Relaxed point defects in AsInBeAl2Se4 (P1)

Each is one defect in a periodic cell, named by the atoms that it adds and removes. Nearby atoms may have rearranged, and its site needn't be the most stable one. Unless it was free, the lattice is the bulk crystal's, which may come from another functional.

N in place of one Se atom (Al12As6Be6In6NSe23, charge -1), loosely relaxed in r2SCAN+rVV10:
54
Lattice="-7.9276 -2.5085 -6.2149 3.3496 -7.6469 6.2414 -12.2942 2.4404 6.1636" pbc="T T T"
Se -8.918 -2.262 -2.152
Be -7.344 -3.898 -1.434
Se -12.462 -3.577 -1.125
N -5.915 -3.761 -0.676
Al -4.831 -5.21 -0.459
Al -15.806 -0.502 -0.522
Al -9.029 -0.539 -0.502
Al -2.346 -0.497 -0.446
As -8.957 -5.08 -0.08
As -6.671 -0.127 -0.132
As -2.376 -4.968 -0.045
Al -5.706 -2.345 0.451
Al -12.4 -2.036 0.731
Al -7.935 -7.089 0.795
Se -3.571 -1.437 1.393
Se -16.925 -1.339 1.446
Se -5.749 -6.393 1.513
Se -10.197 -1.36 1.461
In -15.699 -3.618 2.033
In -8.916 -3.634 2.047
In -4.512 -8.635 2.084
In -2.1 -3.525 2.095
Se -6.543 -2.893 2.725
Se -8.793 -8.049 2.826
Se -2.089 -7.959 2.771
Se -13.29 -2.942 2.769
Se 0.296 -2.821 2.836
Se -10.225 -4.756 4.003
Se -3.45 -4.713 3.998
Se -16.981 -4.609 4.047
Se -14.695 0.32 3.951
Se -7.929 0.341 3.967
Be -8.976 -6.561 4.521
Be -15.786 -6.473 4.53
Be -2.243 -6.542 4.526
Be -13.459 -1.482 4.505
Be -6.685 -1.476 4.471
Se -13.609 -6.12 5.066
Se -6.824 -6.148 5.1
Se -0.099 -6.109 5.129
Se -11.291 -1.065 5.058
Al -10.157 -3.092 5.724
Al -3.366 -3.088 5.748
As -10.118 -7.658 6.147
As -7.81 -2.584 6.122
Al -13.576 -4.55 6.9
Al -11.198 0.474 6.928
Al -6.747 -4.606 6.956
Se -4.513 -4.005 7.678
Se -11.35 -3.902 7.662
In -3.225 -6.301 8.223
In -10.086 -6.154 8.244
Se -7.702 -5.427 9.005
As -8.949 -5.168 12.346

N in place of one Se atom (Al12As6Be6In6NSe23, charge +1), loosely relaxed in r2SCAN+rVV10:
54
Lattice="-7.9276 -2.5085 -6.2149 3.3496 -7.6469 6.2414 -12.2942 2.4404 6.1636" pbc="T T T"
Se -8.887 -2.286 -2.13
Be -7.336 -3.881 -1.451
Se -12.461 -3.552 -1.166
N -5.956 -3.779 -0.611
Al -15.81 -0.496 -0.534
Al -9.032 -0.547 -0.473
Al -2.35 -0.524 -0.468
Al -4.85 -5.221 -0.403
As -2.352 -4.978 -0.076
As -6.645 -0.126 -0.138
As -8.964 -5.075 -0.026
Al -5.72 -2.329 0.509
Al -12.391 -2.02 0.708
Al -7.914 -7.117 0.768
Se -3.562 -1.448 1.39
Se -16.933 -1.33 1.448
Se -10.198 -1.341 1.486
Se -5.763 -6.383 1.567
In -15.694 -3.59 2.001
In -4.499 -8.64 2.073
In -8.929 -3.593 2.089
In -2.117 -3.545 2.101
Se -13.276 -2.958 2.742
Se -8.806 -8.038 2.812
Se -2.084 -7.971 2.765
Se -6.539 -2.918 2.75
Se 0.319 -2.888 2.885
Se -14.717 0.314 3.917
Se -10.242 -4.76 4.001
Se -3.459 -4.729 3.99
Se -7.948 0.341 3.958
Se -16.926 -4.567 4.088
Be -13.479 -1.474 4.429
Be -2.237 -6.553 4.503
Be -15.786 -6.513 4.535
Be -8.962 -6.545 4.487
Be -6.701 -1.459 4.457
Se -13.609 -6.118 5.045
Se -6.81 -6.161 5.12
Se -0.072 -6.117 5.1
Se -11.319 -1.069 5.075
Al -10.171 -3.092 5.728
Al -3.384 -3.07 5.704
As -10.112 -7.642 6.127
As -7.813 -2.578 6.112
Al -13.551 -4.574 6.893
Al -6.741 -4.591 6.962
Al -11.209 0.471 6.952
Se -4.502 -3.966 7.666
Se -11.344 -3.895 7.678
In -3.256 -6.269 8.211
In -10.076 -6.152 8.234
Se -7.698 -5.429 9.006
As -8.962 -5.18 12.357

N in place of one Se atom (Al12As6Be6In6NSe23, charge +3), loosely relaxed in r2SCAN+rVV10:
54
Lattice="-7.9276 -2.5085 -6.2149 3.3496 -7.6469 6.2414 -12.2942 2.4404 6.1636" pbc="T T T"
Se -7.538 -5.337 -3.246
Se -8.793 -2.345 -2.114
Be -6.989 -3.657 -1.703
Se -12.387 -3.609 -1.152
N -5.815 -3.701 -0.651
Al -15.825 -0.501 -0.56
Al -2.317 -0.613 -0.482
Al -9.038 -0.546 -0.508
Al -4.742 -5.146 -0.436
As -6.64 -0.141 -0.172
Al -7.549 -7.225 0.489
Al -5.646 -2.305 0.518
As -9.265 -5.533 0.623
Al -12.406 -2.045 0.693
Se -3.531 -1.37 1.446
Se -16.887 -1.322 1.449
Se -10.206 -1.322 1.459
Se -5.645 -6.357 1.551
In -15.673 -3.592 1.994
In -4.441 -8.662 2.061
In -8.943 -3.477 2.243
In -2.104 -3.489 2.151
Se -9.142 -7.363 2.371
Se -13.251 -2.985 2.739
Se -6.501 -2.938 2.748
Se -2.048 -7.994 2.754
Se -14.769 0.248 3.898
Se -3.44 -4.742 4.002
Se -7.931 0.274 3.982
Se -10.33 -4.648 4.104
Se -16.9 -4.536 4.108
Be -13.479 -1.476 4.367
Be -15.786 -6.565 4.525
Be -2.236 -6.558 4.455
Be -6.639 -1.51 4.481
Be -9.033 -6.397 4.552
Se -6.858 -6.176 5.046
Se -0.012 -6.228 4.972
Se -13.61 -6.124 5.016
Se -11.352 -1.044 5.142
Al -3.599 -3.219 5.823
Al -10.201 -3.032 5.829
As -10.121 -7.684 6.053
As -7.832 -2.584 6.116
As -14.535 -2.511 6.128
Al -6.919 -4.676 6.949
Al -13.501 -4.593 6.881
Al -11.169 0.496 7.001
Se -4.758 -4.031 7.735
Se -11.341 -3.9 7.749
In -3.491 -6.303 8.15
In -10.148 -6.217 8.201
Se -7.789 -5.509 9.015
As -8.957 -5.201 12.36

N in place of one Se atom (Al12As6Be6In6NSe23, atomic moments summing to 0.6 μB), loosely relaxed in r2SCAN+rVV10:
54
Lattice="-7.9276 -2.5085 -6.2149 3.3496 -7.6469 6.2414 -12.2942 2.4404 6.1636" pbc="T T T"
Se -8.924 -2.278 -2.144
Be -7.363 -3.882 -1.484
Se -12.458 -3.554 -1.148
N -5.957 -3.798 -0.625
Al -15.809 -0.504 -0.52
Al -9.033 -0.541 -0.488
Al -4.826 -5.254 -0.446
Al -2.346 -0.512 -0.448
As -6.672 -0.13 -0.125
As -8.95 -5.081 -0.013
As -2.373 -4.966 -0.044
Al -5.725 -2.337 0.5
Al -12.405 -2.032 0.733
Al -7.897 -7.128 0.781
Se -3.572 -1.454 1.392
Se -5.748 -6.378 1.541
Se -16.928 -1.347 1.455
Se -10.205 -1.343 1.474
In -15.692 -3.617 2.034
In -4.495 -8.643 2.08
In -8.936 -3.588 2.101
In -2.103 -3.537 2.096
Se -6.536 -2.926 2.745
Se -8.799 -8.035 2.817
Se -2.089 -7.966 2.778
Se -13.284 -2.95 2.771
Se 0.306 -2.868 2.874
Se -14.697 0.315 3.947
Se -10.236 -4.763 4.011
Se -3.452 -4.721 3.997
Se -16.986 -4.615 4.045
Se -7.941 0.337 3.967
Be -8.968 -6.556 4.519
Be -2.241 -6.552 4.53
Be -15.783 -6.485 4.537
Be -13.463 -1.482 4.489
Be -6.688 -1.466 4.47
Se -6.816 -6.151 5.105
Se -13.606 -6.124 5.061
Se -0.09 -6.121 5.112
Se -11.3 -1.061 5.074
Al -10.161 -3.087 5.731
Al -3.386 -3.07 5.711
As -10.118 -7.655 6.144
As -7.809 -2.579 6.119
Al -13.577 -4.563 6.897
Al -11.203 0.47 6.948
Al -6.742 -4.598 6.957
Se -4.496 -3.987 7.668
Se -11.357 -3.901 7.663
In -3.238 -6.29 8.229
In -10.081 -6.15 8.24
Se -7.697 -5.422 9.009
As -8.953 -5.178 12.354

N in place of one Se atom (Al12As6Be6In6NSe23, charge +2, atomic moments summing to 0.6 μB), loosely relaxed in r2SCAN+rVV10:
54
Lattice="-7.9276 -2.5085 -6.2149 3.3496 -7.6469 6.2414 -12.2942 2.4404 6.1636" pbc="T T T"
Se -7.537 -5.349 -3.272
Se -8.855 -2.348 -2.137
Be -7.032 -3.658 -1.716
Se -12.389 -3.608 -1.131
N -5.854 -3.706 -0.666
Al -15.816 -0.502 -0.553
Al -9.02 -0.559 -0.527
Al -2.312 -0.603 -0.479
Al -4.759 -5.142 -0.441
As -6.651 -0.134 -0.165
Al -7.557 -7.234 0.486
Al -5.678 -2.309 0.505
As -9.26 -5.535 0.63
Al -12.395 -2.041 0.712
Se -3.544 -1.381 1.429
Se -16.892 -1.325 1.448
Se -10.188 -1.336 1.443
Se -5.654 -6.371 1.541
In -15.657 -3.592 1.99
In -4.443 -8.675 2.069
In -2.091 -3.482 2.139
In -8.929 -3.483 2.259
Se -9.145 -7.366 2.38
Se -6.491 -2.939 2.749
Se -2.053 -7.997 2.767
Se -13.256 -2.964 2.752
Se -14.746 0.254 3.91
Se -3.419 -4.736 4.008
Se -7.918 0.283 3.984
Se -10.318 -4.66 4.109
Se -16.884 -4.541 4.1
Be -13.459 -1.477 4.424
Be -15.785 -6.555 4.527
Be -2.23 -6.565 4.484
Be -6.635 -1.505 4.484
Be -9.014 -6.398 4.572
Se -0.006 -6.223 4.963
Se -13.615 -6.125 5.031
Se -6.839 -6.171 5.052
Se -11.321 -1.025 5.1
Al -3.593 -3.218 5.829
Al -10.198 -3.016 5.811
As -10.115 -7.682 6.063
As -7.837 -2.582 6.115
As -14.58 -2.514 6.126
Al -6.917 -4.665 6.95
Al -13.535 -4.584 6.89
Al -11.161 0.479 6.975
Se -4.751 -4.034 7.741
Se -11.355 -3.897 7.717
In -3.479 -6.309 8.152
In -10.151 -6.203 8.203
Se -7.788 -5.503 9.014
As -8.949 -5.206 12.36
